Relaxed surfaces of InN (P63mc)

Miller indices refer to the conventional cell with roughly a = 3.5 Å, c = 5.7 Å. A slab's termination, or an adsorbate's site, needn't be the most stable one. Unless it was free, the lattice is the bulk crystal's, which may come from another functional.

A (10-10) slab with C added as an adsorbate (1 C, 12 In and 12 N atoms), relaxed in RPBE with the first 12 atoms held:
25
Lattice="3.6108 5.8361 0 -3.6108 5.8361 0 0 0 21.6364" pbc="T T F"
N -1.805 8.034 5.901
N 1.805 8.034 5.901
In -1.805 5.982 6.22
In 1.805 5.982 6.22
In 0 2.87 6.84
In 0 8.706 6.84
N 0 5.064 6.962
N 0 10.901 6.962
N 0 2.166 9.025
N 0 8.002 9.025
In 0 5.798 9.131
In 0 11.635 9.131
N -1.822 5.049 10.131
N 1.822 5.049 10.131
In -1.79 8.663 10.088
In 1.79 8.663 10.088
In -1.621 5.829 12.172
In 1.62 5.829 12.171
N -1.74 7.98 12.204
N 1.74 7.98 12.204
In 0 2.869 12.98
N 0 4.979 13.258
N 0.002 11.274 13.617
In 0 8.309 13.871
C -0.001 0.528 14.371

A (10-10) slab with O added as an adsorbate (12 In, 12 N and 1 O atoms), relaxed in r2SCAN with the first 12 atoms held:
25
Lattice="3.5476 5.7221 0 -3.5476 5.7221 0 0 0 21.5086" pbc="T T F"
N -1.774 7.874 5.924
N 1.774 7.874 5.924
In -1.774 5.852 6.206
In 1.774 5.852 6.206
In 0 2.815 6.837
In 0 8.537 6.837
N 0 4.969 6.954
N 0 10.691 6.954
N 0 2.129 8.974
N 0 7.851 8.974
In 0 5.688 9.069
In 0 11.41 9.069
N -1.777 4.976 10.036
N 1.777 4.976 10.036
In -1.77 8.529 9.974
In 1.77 8.529 9.974
In -1.586 5.656 12.125
In 1.586 5.656 12.125
N -1.662 7.828 12.065
N 1.662 7.828 12.065
In 0 2.6 13.011
In 0 8.801 12.975
N 0 11.03 12.999
N 0 4.708 13.106
O 0 0.564 14.03

A (10-10) slab with S added as an adsorbate (12 In, 12 N and 1 S atoms), relaxed in r2SCAN with the first 12 atoms held:
25
Lattice="3.5476 5.7221 0 -3.5476 5.7221 0 0 0 21.5086" pbc="T T F"
N -1.774 7.874 5.924
N 1.774 7.874 5.924
In -1.774 5.852 6.206
In 1.774 5.852 6.206
In 0 2.815 6.837
In 0 8.537 6.837
N 0 4.969 6.954
N 0 10.691 6.954
N 0 2.129 8.974
N 0 7.851 8.974
In 0 5.688 9.069
In 0 11.41 9.069
N -1.78 4.978 10.041
N 1.78 4.978 10.041
In -1.779 8.529 9.97
In 1.779 8.529 9.97
In -1.627 5.65 12.135
In 1.627 5.65 12.135
N -1.717 7.821 12.052
N 1.717 7.821 12.052
In 0 8.698 12.882
In 0 2.665 13.133
N 0 4.761 13.091
N 0 10.853 13.055
S 0 0.477 14.511

A (10-10) slab (12 In and 12 N atoms), relaxed in r2SCAN with the first 12 atoms held:
24
Lattice="3.5476 5.7221 0 -3.5476 5.7221 0 0 0 21.5086" pbc="T T F"
N -1.774 7.874 5.924
N 1.774 7.874 5.924
In -1.774 5.852 6.206
In 1.774 5.852 6.206
In 0 2.815 6.837
In 0 8.537 6.837
N 0 4.969 6.954
N 0 10.691 6.954
N 0 2.129 8.974
N 0 7.851 8.974
In 0 5.688 9.069
In 0 11.41 9.069
In -1.774 8.55 9.939
In 1.774 8.55 9.939
N -1.774 4.991 10.035
N 1.774 4.991 10.035
N -1.775 7.832 12.056
N 1.775 7.832 12.056
In -1.774 5.678 12.173
In 1.774 5.678 12.173
In 0 2.993 12.804
In 0 8.713 12.803
N 0 5.015 13.085
N 0 10.735 13.085

A (10-10) slab (12 In and 12 N atoms), relaxed in HSE06+D4 with the first 12 atoms held:
24
Lattice="3.5476 5.7221 0 -3.5476 5.7221 0 0 0 21.5086" pbc="T T F"
N -1.774 7.874 5.924
N 1.774 7.874 5.924
In -1.774 5.852 6.206
In 1.774 5.852 6.206
In 0 2.815 6.837
In 0 8.537 6.837
N 0 4.969 6.954
N 0 10.691 6.954
N 0 2.129 8.974
N 0 7.851 8.974
In 0 5.688 9.069
In 0 11.41 9.069
In -1.774 8.557 9.894
In 1.774 8.557 9.894
N -1.774 4.986 9.994
N 1.774 4.986 9.994
N -1.774 7.834 11.999
N 1.774 7.834 11.999
In -1.774 5.688 12.112
In 1.774 5.688 12.112
In 0 2.999 12.701
In 0 8.721 12.701
N 0 5.006 12.982
N 0 10.728 12.982

A (10-10) slab with O added as an adsorbate (12 In, 12 N and 1 O atoms, net moment 2 μB), relaxed in HSE06+D4 with the first 12 atoms held:
25
Lattice="3.5476 5.7221 0 -3.5476 5.7221 0 0 0 21.5086" pbc="T T F"
N -1.774 7.874 5.924
N 1.774 7.874 5.924
In -1.774 5.852 6.206
In 1.774 5.852 6.206
In 0 2.815 6.837
In 0 8.537 6.837
N 0 4.969 6.954
N 0 10.691 6.954
N 0 2.129 8.974
N 0 7.851 8.974
In 0 5.688 9.069
In 0 11.41 9.069
N -1.783 4.964 9.997
N 1.783 4.964 9.997
In -1.762 8.524 9.956
In 1.762 8.524 9.956
In -1.651 5.699 12.024
In 1.651 5.699 12.024
N -1.71 7.831 12.033
N 1.71 7.831 12.033
In 0 2.814 12.802
N 0 4.866 12.972
N 0 10.82 13.093
In 0 8.487 13.294
O 0 0.203 14.087

A (10-10) slab with S added as an adsorbate (12 In, 12 N and 1 S atoms), relaxed in HSE06+D4 with the first 12 atoms held:
25
Lattice="3.5476 5.7221 0 -3.5476 5.7221 0 0 0 21.5086" pbc="T T F"
N -1.774 7.874 5.924
N 1.774 7.874 5.924
In -1.774 5.852 6.206
In 1.774 5.852 6.206
In 0 2.815 6.837
In 0 8.537 6.837
N 0 4.969 6.954
N 0 10.691 6.954
N 0 2.129 8.974
N 0 7.851 8.974
In 0 5.688 9.069
In 0 11.41 9.069
In -1.78 8.535 9.932
In 1.78 8.535 9.932
N -1.781 4.974 10.001
N 1.781 4.974 10.001
N -1.71 7.817 11.998
N 1.71 7.817 11.998
In -1.625 5.656 12.077
In 1.625 5.656 12.077
In 0 8.714 12.778
In 0 2.665 13.041
N 0 4.747 12.992
N 0 10.85 12.954
S 0 0.469 14.403
